Relaxed point defects in CdSiN2 (Pna21)

Each is one defect in a periodic cell, named by the atoms that it adds and removes. Nearby atoms may have rearranged, and its site needn't be the most stable one. Unless it was free, the lattice is the bulk crystal's, which may come from another functional.

N in place of one Si atom (Cd16N33Si15, charge -2, atomic moments summing to 0.7 μB), loosely relaxed in r2SCAN:
64
Lattice="-5.3797 -6.7141 5.2497 5.3797 -6.7141 5.2497 -5.3797 6.7141 5.2497" pbc="T T T"
N -2.062 -1.168 2.227
N 0.629 -2.349 2.271
Si -0.372 -0.971 2.596
N -2.825 -2.768 4.332
N -0.204 -0.479 4.255
N -3.047 -5.54 4.768
N 2.015 -5.488 4.859
N -0.537 -4.354 4.936
N -3.353 1.174 4.87
Si -2.262 -4.162 5.227
Cd -4.913 -2.465 5.214
Cd -2.268 -0.798 5.246
Si -5.034 0.851 5.245
Si 0.356 -5.815 5.259
Si 2.985 -4.071 5.271
Cd 0.405 -2.394 5.323
Si -2.303 2.537 5.259
Cd -4.927 4.065 5.274
N -5.228 -6.501 6.689
N 0.195 -6.186 6.96
N 2.762 -3.878 7.007
N -2.459 -3.839 6.959
N -5.173 0.535 6.951
N -2.443 2.835 6.979
Cd -5.739 -4.323 7.377
N 0.649 -8.947 7.469
N -2.042 -7.857 7.504
N -4.685 -2.203 7.498
N -7.368 -1.15 7.471
N -2.01 -1.098 7.504
N 0.673 -2.141 7.611
Cd -3.199 -5.867 7.674
Cd -0.398 -4.178 7.838
Si -3.047 -9.239 7.899
Si 2.322 -9.25 7.869
Si -0.354 -7.563 7.864
Cd 2.292 -5.876 7.874
Si -3.017 -2.492 7.891
Si -5.697 -0.836 7.884
Si -0.346 -0.765 7.934
Cd -3.095 0.879 7.892
Cd -5.85 2.45 7.93
N -3.006 -9.44 9.615
N -0.181 -7.209 9.562
N -8.236 -2.798 9.629
N -2.879 -2.795 9.596
N -5.512 -0.486 9.578
N -0.448 -0.328 9.648
N -3.363 -5.553 10.028
N -6.048 -4.489 10.006
N -0.684 -4.504 10.09
N -0.753 -10.926 10.226
Si -5.041 -5.832 10.443
Cd -5.018 -2.541 10.448
Cd -2.262 -7.507 10.469
Si -2.367 -4.184 10.48
Cd -7.682 -0.776 10.495
Cd -2.402 -0.763 10.526
N -10.269 -0.354 10.68
N -5.188 -6.167 12.168
N -2.509 -3.892 12.187
Si -3.012 -9.201 13.18
Cd -3.139 -5.872 13.17
Cd -5.765 -4.282 13.344

Cd in place of one N atom (Cd17N31Si16, charge +1, atomic moments summing to 1.1 μB), loosely relaxed in r2SCAN:
64
Lattice="-5.3797 -6.7141 5.2497 5.3797 -6.7141 5.2497 -5.3797 6.7141 5.2497" pbc="T T T"
N -2.005 -1.124 2.238
N 0.67 -2.235 2.261
Si -0.32 -0.871 2.647
N -2.854 -2.786 4.307
N -0.174 -0.518 4.354
N 1.977 -5.571 4.835
N -3.346 -5.504 4.923
N -0.667 -4.443 4.867
N -3.369 1.12 4.877
Si 0.309 -5.83 5.241
Si 3.005 -4.212 5.24
Cd -2.286 -0.842 5.25
Si -5.056 0.856 5.229
Si -5.022 -5.87 5.26
Si -2.335 -4.129 5.256
Cd 0.438 -2.495 5.261
Si -2.379 2.5 5.306
Cd -4.95 4.188 5.271
N -5.144 -6.264 6.945
N 0.151 -6.159 6.925
N 2.802 -3.934 6.953
N -2.424 -3.805 6.991
N -5.235 0.622 6.954
N -2.547 2.81 6.999
Cd -4.817 -2.657 7.192
N 0.663 -8.903 7.447
N -2.056 -7.854 7.463
N 0.695 -2.229 7.495
N -7.478 -1.109 7.489
N -1.864 -1.035 7.493
Si 2.365 -9.207 7.847
Si -0.391 -7.519 7.819
Si -3.038 -9.232 7.9
Cd 2.166 -5.959 7.877
Cd -3.11 -5.822 7.86
Cd -0.299 -4.214 7.884
Si -0.194 -0.803 7.91
Si -5.899 -0.6 7.912
Cd -3.128 0.813 7.869
Cd -5.79 2.59 7.894
Si -2.607 -2.452 8.034
Cd -6.119 -4.649 8.055
N -0.255 -7.156 9.51
N -2.868 -9.523 9.605
N -8.24 -2.854 9.599
N -0.084 -0.557 9.612
N -5.666 -0.47 9.594
N -2.716 -2.735 9.699
N -0.743 -11.325 10.019
Cd 0.273 -9.292 9.96
N -3.337 -5.518 10.091
N -0.641 -4.469 10.105
N -6.072 -4.544 10.267
Cd -4.96 -2.536 10.351
Cd -2.28 -7.526 10.484
Si -4.987 -5.885 10.538
Si -2.3 -4.189 10.542
Cd -7.732 -0.839 10.505
Cd -2.203 -0.715 10.526
N -5.041 -6.184 12.239
N -2.48 -3.882 12.231
Cd -5.831 -4.24 12.989
Si -3.021 -9.261 13.145
Cd -3.086 -5.789 13.194

Cd in place of one N atom (Cd17N31Si16, charge +3), loosely relaxed in r2SCAN:
64
Lattice="-5.3797 -6.7141 5.2497 5.3797 -6.7141 5.2497 -5.3797 6.7141 5.2497" pbc="T T T"
N 0.643 -2.121 2.317
N -1.996 -1.066 2.345
Si -0.381 -0.884 2.934
N -2.918 -2.822 4.364
N -0.196 -0.546 4.607
N -3.428 -5.59 4.654
N -0.713 -4.541 4.826
N 2.009 -5.61 4.852
N -3.389 1.127 4.862
Si 0.318 -5.891 5.246
Si -2.391 -4.228 5.2
Si 3.033 -4.247 5.203
Cd -5.006 -2.553 5.231
Cd 0.402 -2.641 5.261
Cd -2.387 -0.834 5.256
Si -5.064 0.829 5.261
Si -2.421 2.495 5.299
Cd -4.947 4.153 5.298
Cd -5.04 -5.865 6.476
N -2.565 -4.007 6.938
N 2.987 -3.928 6.932
N 0.178 -6.149 6.961
N -5.202 0.522 6.974
N -2.661 2.823 6.99
N 0.698 -2.294 7.447
N -2.022 -1.231 7.43
N 0.726 -8.832 7.469
N -2.02 -7.861 7.469
N -4.704 -2.244 7.464
N -7.364 -1.216 7.474
Si -3.037 -2.589 7.849
Si -3.07 -9.201 7.916
Si 2.372 -9.193 7.923
Si -0.331 -7.506 7.882
Cd 2.241 -5.838 7.866
Cd -0.43 -4.212 7.871
Si -0.378 -1.029 7.868
Si -5.697 -0.868 7.877
Cd -3.106 0.766 7.871
Cd -5.713 2.541 7.868
Cd -2.913 -5.893 8.121
Cd -5.866 -4.006 8.179
N -2.894 -9.561 9.599
N -0.231 -7.248 9.595
N -8.253 -2.865 9.574
N -2.876 -2.839 9.57
N -0.23 -0.648 9.56
N -5.598 -0.548 9.584
N -0.67 -11.298 9.932
N -0.678 -4.496 10.118
N -3.357 -5.575 10.299
N -6.062 -4.502 10.344
Cd -2.266 -7.636 10.506
Si -2.334 -4.154 10.546
Cd -4.889 -2.432 10.492
Cd -7.682 -0.849 10.457
Cd -2.275 -0.846 10.535
Si -5.025 -5.851 10.716
N -2.441 -3.805 12.238
N -5.141 -6.13 12.566
Cd -2.712 -5.882 12.914
Cd -5.942 -3.842 12.873
Si -3.009 -9.284 13.108
Si -5.018 -5.799 14.455

Cd in place of one N atom (Cd17N31Si16, charge +5), loosely relaxed in r2SCAN:
64
Lattice="-5.3797 -6.7141 5.2497 5.3797 -6.7141 5.2497 -5.3797 6.7141 5.2497" pbc="T T T"
N 0.695 -2.221 2.232
N -1.988 -1.126 2.224
Si -0.301 -0.87 2.628
N -2.855 -2.784 4.324
N -0.181 -0.511 4.329
N 2.018 -5.562 4.878
N -3.344 -5.535 4.866
N -0.667 -4.468 4.872
N -3.354 1.13 4.866
Si -2.342 -4.166 5.221
Cd 0.436 -2.483 5.235
Cd -2.251 -0.818 5.217
Si -5.027 0.845 5.223
Si -5.011 -5.871 5.253
Si 0.354 -5.817 5.278
Si 3.025 -4.181 5.256
Si -2.381 2.524 5.292
Cd -4.958 4.198 5.263
N -5.114 -6.23 6.946
N 0.18 -6.172 6.955
N -2.559 -3.852 6.961
N 2.905 -3.876 6.982
N -5.164 0.519 6.952
N -2.531 2.804 6.99
Cd -4.892 -2.534 7.208
N 0.673 -8.929 7.497
N -2.026 -7.863 7.477
N 0.663 -2.242 7.49
N -7.471 -1.115 7.464
N -1.94 -1.077 7.479
Si -0.377 -7.529 7.836
Si -3.022 -9.237 7.898
Si 2.4 -9.205 7.851
Cd 2.192 -5.981 7.88
Cd -3.083 -5.889 7.882
Cd -0.237 -4.249 7.896
Si -0.245 -0.806 7.892
Cd -3.105 0.848 7.908
Cd -5.756 2.625 7.889
Cd -6.133 -4.705 8.047
Si -2.415 -2.573 8.03
Si -6.092 -0.363 8.014
N -2.862 -9.52 9.608
N -0.221 -7.225 9.559
N -8.245 -2.818 9.61
N -2.824 -2.778 9.64
N -5.628 -0.487 9.617
N -0.14 -0.53 9.592
Cd 0.305 -9.319 9.881
N -0.68 -11.246 10.095
N -3.348 -5.537 10.095
N -0.657 -4.496 10.107
N -6.042 -4.486 10.196
Cd -2.315 -7.521 10.453
Si -4.999 -5.884 10.506
Si -2.322 -4.223 10.534
Cd -5.004 -2.514 10.454
Cd -2.221 -0.75 10.523
Cd -7.766 -0.837 10.552
N -5.119 -6.193 12.201
N -2.45 -3.873 12.22
Cd -5.866 -4.269 12.997
Cd -3.201 -5.731 13.146
Si -3.045 -9.244 13.172

Cd in place of one N atom (Cd17N31Si16, charge -1), loosely relaxed in r2SCAN:
64
Lattice="-5.3797 -6.7141 5.2497 5.3797 -6.7141 5.2497 -5.3797 6.7141 5.2497" pbc="T T T"
N -2.021 -1.116 2.238
N 0.65 -2.243 2.275
Si -0.333 -0.872 2.652
N -2.822 -2.784 4.273
N -0.162 -0.538 4.362
N 1.936 -5.577 4.818
N -0.681 -4.423 4.886
N -3.395 1.103 4.879
N -3.357 -5.478 4.954
Si 0.276 -5.826 5.241
Si 2.992 -4.237 5.222
Si -5.08 0.85 5.221
Si -5.038 -5.87 5.261
Si -2.352 -4.094 5.274
Cd 0.442 -2.502 5.282
Cd -2.312 -0.857 5.266
Si -2.39 2.466 5.324
Cd -4.941 4.171 5.281
N -5.17 -6.291 6.935
N 0.134 -6.155 6.921
N 2.76 -3.97 6.928
N -5.276 0.658 6.948
N -2.397 -3.738 7.003
N -2.581 2.807 7.007
Cd -4.77 -2.646 7.231
N 0.649 -8.901 7.422
N -2.083 -7.851 7.458
N 0.729 -2.235 7.502
N -7.446 -1.134 7.497
N -1.79 -0.993 7.494
Si 2.346 -9.203 7.836
Si -0.408 -7.521 7.806
Cd -3.148 -5.764 7.841
Si -3.055 -9.232 7.904
Cd 2.17 -5.944 7.88
Cd -0.312 -4.203 7.886
Si -0.133 -0.802 7.92
Si -5.834 -0.632 7.899
Cd -3.136 0.794 7.863
Cd -5.809 2.592 7.915
Cd -6.056 -4.583 8.07
Si -2.627 -2.361 8.054
N -0.294 -7.122 9.474
N -2.878 -9.531 9.604
N -8.229 -2.891 9.598
N -0.015 -0.584 9.619
N -5.718 -0.435 9.595
N -2.626 -2.693 9.723
N -0.809 -11.419 9.942
Cd 0.259 -9.287 10.01
N -3.336 -5.502 10.08
N -0.638 -4.464 10.102
Cd -4.967 -2.595 10.183
N -6.12 -4.637 10.354
Cd -2.265 -7.537 10.498
Si -2.293 -4.17 10.537
Cd -7.743 -0.853 10.495
Cd -2.184 -0.676 10.529
Si -4.98 -5.904 10.557
N -2.489 -3.878 12.225
N -4.951 -6.197 12.257
Cd -5.82 -4.232 12.965
Si -2.987 -9.289 13.138
Cd -3.019 -5.8 13.226

Cd in place of one N atom (Cd17N31Si16, charge -3), loosely relaxed in r2SCAN:
64
Lattice="-5.3797 -6.7141 5.2497 5.3797 -6.7141 5.2497 -5.3797 6.7141 5.2497" pbc="T T T"
N -2 -1.096 2.192
N 0.671 -2.201 2.267
Si -0.327 -0.839 2.648
N -2.66 -2.814 4.238
N -0.192 -0.52 4.354
N 1.975 -5.591 4.807
N -0.59 -4.435 4.84
N -3.408 1.114 4.889
N -3.349 -5.431 4.963
Si 0.318 -5.839 5.24
Si 2.999 -4.229 5.212
Si -5.11 0.886 5.247
Si -5.02 -5.842 5.265
Si -2.244 -4.12 5.288
Cd 0.424 -2.479 5.281
Cd -2.405 -0.899 5.341
Si -2.392 2.479 5.303
Cd -4.95 4.192 5.278
N -5.152 -6.264 6.935
N 0.249 -6.203 6.914
N 2.779 -3.911 6.916
N -2.083 -3.9 7.004
N -5.367 0.729 6.964
N -2.602 2.801 6.994
Cd -4.784 -2.386 7.115
N -2.048 -7.856 7.449
N 0.667 -8.905 7.528
N 0.724 -2.225 7.493
N -1.772 -1.052 7.528
N -7.65 -0.951 7.584
Si 2.386 -9.184 7.838
Si -0.377 -7.506 7.825
Cd -3.104 -5.738 7.835
Cd -3.203 0.705 7.834
Si -3.042 -9.22 7.893
Cd 2.273 -5.913 7.888
Cd -0.15 -4.242 7.916
Si -2.656 -2.512 7.895
Si -0.14 -0.801 7.912
Si -5.97 -0.618 7.893
Cd -5.822 2.639 7.902
Cd -5.925 -4.436 7.969
N -0.328 -7.056 9.476
N -2.88 -9.527 9.59
N -8.245 -2.878 9.589
N -2.656 -2.721 9.641
N 0.027 -0.559 9.614
N -5.771 -0.396 9.618
N -0.808 -11.421 9.939
Cd 0.331 -9.339 9.924
Cd -4.965 -2.545 9.969
N -3.344 -5.511 10.081
N -0.639 -4.421 10.1
N -6.116 -4.589 10.295
Cd -2.173 -0.726 10.444
Si -5.004 -5.886 10.53
Si -2.312 -4.152 10.499
Cd -7.762 -0.821 10.493
Cd -2.229 -7.559 10.551
N -5.03 -6.172 12.229
N -2.508 -3.834 12.175
Cd -5.856 -4.213 12.927
Si -3.003 -9.22 13.136
Cd -3.118 -5.667 13.228

Cd in place of one N atom (Cd17N31Si16, charge +2, atomic moments summing to 0.6 μB), loosely relaxed in r2SCAN:
64
Lattice="-5.3797 -6.7141 5.2497 5.3797 -6.7141 5.2497 -5.3797 6.7141 5.2497" pbc="T T T"
N -2 -1.126 2.241
N 0.676 -2.239 2.253
Si -0.311 -0.874 2.641
N -2.888 -2.775 4.34
N -0.168 -0.511 4.343
N 1.973 -5.58 4.846
N -3.349 -5.503 4.911
N -0.672 -4.444 4.873
N -3.362 1.127 4.876
Si 2.989 -4.215 5.243
Cd -2.261 -0.821 5.234
Si -5.047 0.85 5.246
Si -5.019 -5.872 5.258
Si 0.304 -5.831 5.261
Si -2.338 -4.134 5.259
Cd 0.437 -2.491 5.254
Si -2.373 2.516 5.286
Cd -4.95 4.189 5.265
N -5.131 -6.258 6.945
N 0.142 -6.156 6.951
N 2.787 -3.931 6.955
N -2.442 -3.808 6.996
N -5.216 0.591 6.968
N -2.53 2.812 6.984
Cd -4.795 -2.679 7.195
N 0.664 -8.904 7.473
N -2.049 -7.854 7.48
N 0.695 -2.215 7.484
N -7.467 -1.114 7.479
N -1.855 -1.016 7.476
Si -0.389 -7.52 7.844
Si -3.032 -9.236 7.897
Si 2.369 -9.205 7.861
Cd 2.156 -5.973 7.883
Cd -3.096 -5.836 7.86
Cd -0.287 -4.203 7.889
Si -0.188 -0.786 7.897
Si -5.909 -0.597 7.945
Cd -3.123 0.826 7.878
Cd -5.784 2.583 7.893
Cd -6.154 -4.662 8.005
Si -2.557 -2.442 8.019
N -2.866 -9.528 9.603
N -0.227 -7.208 9.56
N -8.245 -2.838 9.595
N -5.669 -0.484 9.621
N -0.095 -0.549 9.604
N -2.766 -2.748 9.668
Cd 0.243 -9.346 9.915
N -0.744 -11.314 10.035
N -3.332 -5.518 10.081
N -0.646 -4.481 10.108
N -6.048 -4.503 10.198
Cd -4.968 -2.507 10.433
Cd -2.302 -7.521 10.481
Si -4.982 -5.871 10.513
Si -2.307 -4.19 10.538
Cd -7.746 -0.834 10.521
Cd -2.206 -0.728 10.527
N -5.045 -6.167 12.215
N -2.478 -3.874 12.231
Cd -5.841 -4.262 12.981
Si -3.027 -9.253 13.143
Cd -3.086 -5.788 13.182

Cd in place of one N atom (Cd17N31Si16, charge +4, atomic moments summing to 0.7 μB), loosely relaxed in r2SCAN:
64
Lattice="-5.3797 -6.7141 5.2497 5.3797 -6.7141 5.2497 -5.3797 6.7141 5.2497" pbc="T T T"
N 0.662 -2.077 2.293
N -1.997 -1.065 2.336
Si -0.42 -0.953 2.977
N -2.915 -2.814 4.363
N -0.201 -0.539 4.61
N -3.429 -5.592 4.651
N 2.01 -5.61 4.85
N -0.713 -4.533 4.823
N -3.389 1.124 4.86
Si 0.319 -5.889 5.245
Si 3.032 -4.251 5.205
Si -2.395 -4.231 5.184
Cd -5.01 -2.547 5.227
Cd 0.41 -2.65 5.277
Cd -2.405 -0.828 5.269
Si -5.064 0.827 5.258
Si -2.425 2.493 5.3
Cd -4.946 4.146 5.273
Cd -5.003 -5.863 6.472
N -2.594 -4.021 6.935
N 2.989 -3.932 6.934
N 0.178 -6.146 6.959
N -5.203 0.524 6.971
N -2.671 2.826 6.989
N -2.021 -1.247 7.43
N 0.724 -8.835 7.465
N -2.013 -7.856 7.461
N 0.697 -2.297 7.451
N -4.709 -2.241 7.459
N -7.364 -1.218 7.473
Si -3.052 -9.192 7.913
Si 2.362 -9.197 7.921
Si -0.326 -7.506 7.879
Cd 2.232 -5.834 7.871
Cd -0.424 -4.214 7.874
Si -3.052 -2.588 7.855
Si -0.379 -1.032 7.87
Si -5.699 -0.864 7.876
Cd -3.111 0.766 7.873
Cd -5.702 2.537 7.857
Cd -2.86 -5.897 8.145
Cd -5.889 -3.97 8.194
N -2.899 -9.564 9.595
N -0.234 -7.248 9.591
N -8.246 -2.864 9.572
N -2.878 -2.843 9.57
N -0.231 -0.644 9.564
N -5.599 -0.544 9.582
N -0.662 -11.301 9.956
N -0.677 -4.497 10.116
N -3.357 -5.574 10.303
N -6.064 -4.499 10.347
Cd -7.675 -0.852 10.45
Cd -2.262 -7.643 10.511
Si -2.33 -4.153 10.547
Cd -4.892 -2.425 10.493
Cd -2.282 -0.843 10.519
Si -5.024 -5.843 10.722
N -2.43 -3.803 12.24
N -5.147 -6.131 12.567
Cd -2.709 -5.886 12.912
Cd -5.946 -3.842 12.869
Si -3.008 -9.283 13.109
Si -5.018 -5.797 14.448

Cd in place of one N atom (Cd17N31Si16, charge -2, atomic moments summing to 0.6 μB), loosely relaxed in r2SCAN:
64
Lattice="-5.3797 -6.7141 5.2497 5.3797 -6.7141 5.2497 -5.3797 6.7141 5.2497" pbc="T T T"
N -2.003 -1.094 2.203
N 0.664 -2.212 2.262
Si -0.323 -0.843 2.641
N -2.726 -2.791 4.243
N -0.17 -0.52 4.35
N 1.959 -5.582 4.809
N -0.623 -4.42 4.848
N -3.346 -5.444 4.948
N -3.399 1.111 4.882
Si 0.302 -5.821 5.243
Si 2.998 -4.228 5.208
Si -5.092 0.868 5.233
Si -5.024 -5.847 5.254
Si -2.283 -4.099 5.271
Cd 0.438 -2.483 5.277
Cd -2.339 -0.867 5.292
Si -2.39 2.476 5.31
Cd -4.943 4.186 5.272
N -5.153 -6.262 6.929
N 0.195 -6.169 6.919
N 2.768 -3.934 6.913
N -2.206 -3.819 6.991
N -5.319 0.686 6.956
N -2.594 2.808 6.996
Cd -4.798 -2.483 7.166
N -2.062 -7.847 7.449
N 0.664 -8.896 7.464
N 0.726 -2.225 7.492
N -7.56 -1.028 7.529
N -1.772 -1.009 7.5
Si 2.375 -9.184 7.825
Si -0.389 -7.507 7.811
Cd -3.117 -5.734 7.827
Cd -3.165 0.751 7.843
Si -3.046 -9.22 7.892
Cd 2.225 -5.921 7.878
Cd -0.229 -4.215 7.902
Si -2.647 -2.421 7.948
Si -0.13 -0.794 7.909
Si -5.92 -0.606 7.919
Cd -5.806 2.622 7.896
Cd -5.993 -4.502 8.023
N -0.308 -7.089 9.474
N -2.878 -9.523 9.59
N -8.234 -2.881 9.587
N 0.017 -0.566 9.61
N -5.755 -0.401 9.619
N -2.635 -2.701 9.66
N -0.808 -11.419 9.929
Cd 0.319 -9.309 9.951
N -3.337 -5.496 10.069
N -0.633 -4.441 10.101
Cd -4.961 -2.562 10.069
N -6.118 -4.609 10.323
Cd -2.251 -7.539 10.51
Si -4.986 -5.887 10.537
Si -2.297 -4.151 10.504
Cd -7.762 -0.832 10.495
Cd -2.172 -0.7 10.472
N -4.981 -6.177 12.236
N -2.489 -3.846 12.187
Cd -5.838 -4.216 12.937
Si -2.998 -9.25 13.13
Cd -3.069 -5.717 13.218

Cd in place of one Si atom (Cd17N32Si15, charge -2), loosely relaxed in r2SCAN:
64
Lattice="-5.3797 -6.7141 5.2497 5.3797 -6.7141 5.2497 -5.3797 6.7141 5.2497" pbc="T T T"
N 0.632 -2.166 2.24
N -2.026 -1.13 2.27
Si -0.361 -0.807 2.755
N -2.852 -2.862 4.314
N -0.289 -0.578 4.478
N -2.95 -5.66 4.732
N 2.055 -5.541 4.849
N -0.533 -4.442 4.847
N -3.382 1.164 4.832
Si 0.388 -5.859 5.233
Si -2.229 -4.226 5.205
Si 2.976 -4.081 5.211
Cd -4.928 -2.506 5.231
Cd -2.378 -0.841 5.205
Si -5.05 0.841 5.235
Cd -5.028 -5.839 5.263
Cd 0.359 -2.493 5.272
Si -2.375 2.523 5.271
Cd -4.964 4.148 5.269
N 0.208 -6.189 6.941
N -2.451 -3.908 6.923
N 2.862 -3.881 6.949
N -5.171 0.534 6.945
N -2.586 2.838 6.967
N -5.18 -6.085 7.385
N 0.693 -2.244 7.439
N -2.065 -1.176 7.384
N 0.698 -8.922 7.456
N -1.993 -7.885 7.488
N -4.701 -2.218 7.465
N -7.366 -1.164 7.466
Cd -3.069 -5.885 7.849
Cd 2.31 -5.861 7.828
Si -3.028 -2.552 7.84
Si -3.081 -9.202 7.887
Si 2.366 -9.239 7.869
Si -0.319 -7.563 7.862
Cd -0.385 -4.197 7.858
Cd -5.828 -4.121 7.898
Si -0.387 -0.931 7.854
Si -5.696 -0.838 7.864
Cd -3.064 0.811 7.877
Cd -5.775 2.531 7.852
N -2.921 -2.875 9.546
N -0.376 -0.865 9.515
N -3.046 -9.446 9.591
N -0.18 -7.238 9.565
N -8.248 -2.832 9.575
N -5.485 -0.529 9.561
N -0.817 -10.859 9.943
N -0.699 -4.531 10.087
N -3.385 -5.602 10.157
N -6.068 -4.498 10.195
Cd -2.267 -7.554 10.474
Si -2.373 -4.216 10.485
Cd -4.954 -2.527 10.471
Cd -7.596 -0.889 10.487
Cd -2.29 -0.838 10.508
Si -5.073 -5.9 10.553
N -2.472 -3.872 12.184
N -5.206 -6.214 12.263
Si -3.026 -9.228 13.115
Cd -3.108 -5.89 13.083
Cd -5.818 -4.187 13.064

Cd in place of one Si atom (Cd17N32Si15, charge -1, atomic moments summing to 0.8 μB), loosely relaxed in r2SCAN:
64
Lattice="-5.3797 -6.7141 5.2497 5.3797 -6.7141 5.2497 -5.3797 6.7141 5.2497" pbc="T T T"
N 0.641 -2.175 2.259
N -2.025 -1.132 2.264
Si -0.364 -0.812 2.746
N -2.853 -2.839 4.319
N -0.265 -0.582 4.466
N -2.955 -5.616 4.698
N -0.535 -4.443 4.847
N -3.384 1.164 4.837
N 2.052 -5.568 4.853
Si 0.38 -5.87 5.242
Si -2.228 -4.185 5.212
Cd -4.913 -2.471 5.242
Cd -2.36 -0.822 5.21
Si -5.053 0.842 5.24
Cd -5.008 -5.862 5.25
Si 2.958 -4.13 5.252
Cd 0.382 -2.496 5.261
Si -2.372 2.522 5.267
Cd -4.97 4.137 5.279
N 0.203 -6.187 6.947
N -2.458 -3.902 6.924
N 2.858 -3.894 6.969
N -5.178 0.534 6.95
N -2.567 2.828 6.969
N -5.199 -6.083 7.353
N 0.687 -2.247 7.433
N -2.063 -1.171 7.39
N 0.689 -8.925 7.466
N -2.003 -7.876 7.489
N -4.705 -2.216 7.469
N -7.372 -1.169 7.466
Cd 2.3 -5.876 7.845
Si -3.03 -2.545 7.844
Si -0.386 -0.928 7.842
Cd -5.784 2.525 7.844
Si -3.066 -9.212 7.871
Si 2.362 -9.236 7.866
Si -0.325 -7.56 7.864
Cd -3.078 -5.876 7.856
Cd -0.391 -4.199 7.863
Cd -5.823 -4.115 7.912
Si -5.704 -0.839 7.867
Cd -3.077 0.809 7.87
N -2.922 -2.866 9.549
N -0.364 -0.858 9.512
N -2.982 -9.486 9.587
N -0.191 -7.237 9.569
N -8.26 -2.826 9.584
N -5.514 -0.53 9.569
N -0.811 -10.853 9.954
N -3.383 -5.597 10.146
N -0.699 -4.526 10.089
N -6.068 -4.503 10.184
Cd -2.269 -7.545 10.476
Si -5.068 -5.897 10.545
Si -2.372 -4.209 10.484
Cd -4.959 -2.528 10.475
Cd -7.604 -0.879 10.487
Cd -2.294 -0.861 10.508
N -2.477 -3.871 12.184
N -5.204 -6.213 12.256
Cd -3.097 -5.896 13.042
Cd -5.805 -4.19 13.038
Si -3.032 -9.23 13.122

Si in place of one N atom (Cd16N31Si17, charge +1), loosely relaxed in r2SCAN:
64
Lattice="-5.3797 -6.7141 5.2497 5.3797 -6.7141 5.2497 -5.3797 6.7141 5.2497" pbc="T T T"
N 0.684 -2.163 2.213
N -1.985 -1.093 2.196
Si -0.317 -0.786 2.622
N -2.799 -2.796 4.281
N -0.167 -0.499 4.328
N 1.971 -5.585 4.843
N -0.646 -4.458 4.819
N -3.367 -5.479 4.901
N -3.334 1.088 4.873
Si 2.991 -4.204 5.212
Cd 0.417 -2.482 5.24
Si -5.004 0.731 5.222
Si -2.359 2.505 5.235
Cd -4.97 4.169 5.245
Si -5.036 -5.842 5.252
Si 0.307 -5.83 5.283
Si -2.31 -4.138 5.253
Cd -2.234 -0.862 5.258
N 2.861 -3.86 6.925
N -5.076 0.117 6.928
N -2.552 2.817 6.943
N -5.166 -6.112 6.97
N 0.211 -6.14 6.973
N -2.345 -3.875 6.983
Si -4.64 -1.872 7.005
N 0.702 -8.908 7.435
N -2.02 -7.855 7.451
N 0.638 -2.251 7.474
N -7.667 -1.001 7.535
N -1.853 -1.042 7.517
Si 2.401 -9.183 7.843
Si -0.347 -7.531 7.816
Cd -5.864 -4.155 7.835
Si -3.03 -9.212 7.864
Cd 2.296 -5.877 7.854
Cd -3.071 -5.834 7.855
Si -2.72 -2.469 7.917
Si -0.21 -0.79 7.891
Cd -3.071 0.837 7.885
Cd -5.764 2.613 7.872
Cd -0.322 -4.229 7.955
Si -6.1 -0.74 8.097
N -0.248 -7.232 9.501
N -2.892 -9.527 9.568
N -8.273 -2.851 9.565
N -2.733 -2.804 9.614
N -0.062 -0.546 9.608
N -5.745 -0.482 9.722
N -0.765 -11.319 9.981
Cd 0.331 -9.388 10.08
N -3.327 -5.538 10.087
N -6.034 -4.468 10.096
N -0.603 -4.563 10.25
Cd -4.9 -2.495 10.4
Cd -2.277 -7.544 10.486
Si -5.001 -5.847 10.48
Si -2.293 -4.211 10.527
Cd -7.839 -0.83 10.54
Cd -2.204 -0.768 10.466
N -5.119 -6.145 12.186
N -2.434 -3.859 12.214
Cd -5.836 -4.184 12.973
Si -3.092 -9.234 13.123
Cd -3.183 -5.694 13.177

Si in place of one N atom (Cd16N31Si17, charge +3), loosely relaxed in r2SCAN:
64
Lattice="-5.3797 -6.7141 5.2497 5.3797 -6.7141 5.2497 -5.3797 6.7141 5.2497" pbc="T T T"
N 0.689 -2.2 2.194
N -2 -1.154 2.217
Si -0.318 -0.835 2.591
N -2.806 -2.88 4.272
N -0.161 -0.528 4.298
N -3.354 1.166 4.814
N -3.378 -5.567 4.859
N 2.02 -5.559 4.913
N -0.653 -4.501 4.86
Cd -4.984 -2.599 4.961
Cd -2.236 -0.815 4.958
Si -5.055 -5.866 5.235
Si -2.336 -4.216 5.227
Cd 0.41 -2.505 5.227
Si -5.016 0.828 5.164
Si -2.359 2.545 5.214
Cd -4.991 4.206 5.228
Si 0.342 -5.844 5.301
Si 3.027 -4.155 5.259
Si -4.005 -1.228 6.787
N -5.18 -6.163 6.943
N -5.002 0.314 6.939
N -2.48 2.863 6.922
N 0.218 -6.16 6.984
N -2.465 -3.949 6.982
N 2.904 -3.826 6.966
N 0.695 -8.92 7.471
N -2.006 -7.852 7.461
N 0.604 -2.211 7.474
N -7.466 -1.096 7.484
N -2.164 -1.14 7.545
Si 2.379 -9.256 7.85
Si -0.339 -7.54 7.85
Cd 2.305 -5.875 7.8
Cd -5.845 -4.241 7.846
Si -3.019 -9.204 7.859
Cd -3.108 -5.93 7.885
Cd -0.318 -4.238 7.907
Si -0.367 -0.813 7.87
Cd -5.806 2.628 7.905
Si -2.77 -2.699 8.05
Cd -3.023 1.092 8.012
Si -5.926 -0.707 8.052
N -0.25 -7.214 9.538
N -2.896 -9.532 9.567
N -8.288 -2.794 9.578
N -0.233 -0.52 9.567
N -2.861 -2.866 9.7
N -5.629 -0.516 9.688
N -0.695 -11.216 10.075
N -3.363 -5.594 10.125
N -6.045 -4.475 10.06
N -0.653 -4.516 10.187
Cd -2.28 -7.561 10.459
Si -5.047 -5.872 10.471
Cd -4.994 -2.528 10.493
Cd -7.756 -0.827 10.536
Cd -2.283 -0.81 10.514
Si -2.335 -4.275 10.566
N -5.27 -6.182 12.176
N -2.469 -3.949 12.243
Cd -5.784 -4.168 13.044
Si -3.083 -9.208 13.138
Cd -3.22 -5.838 13.133
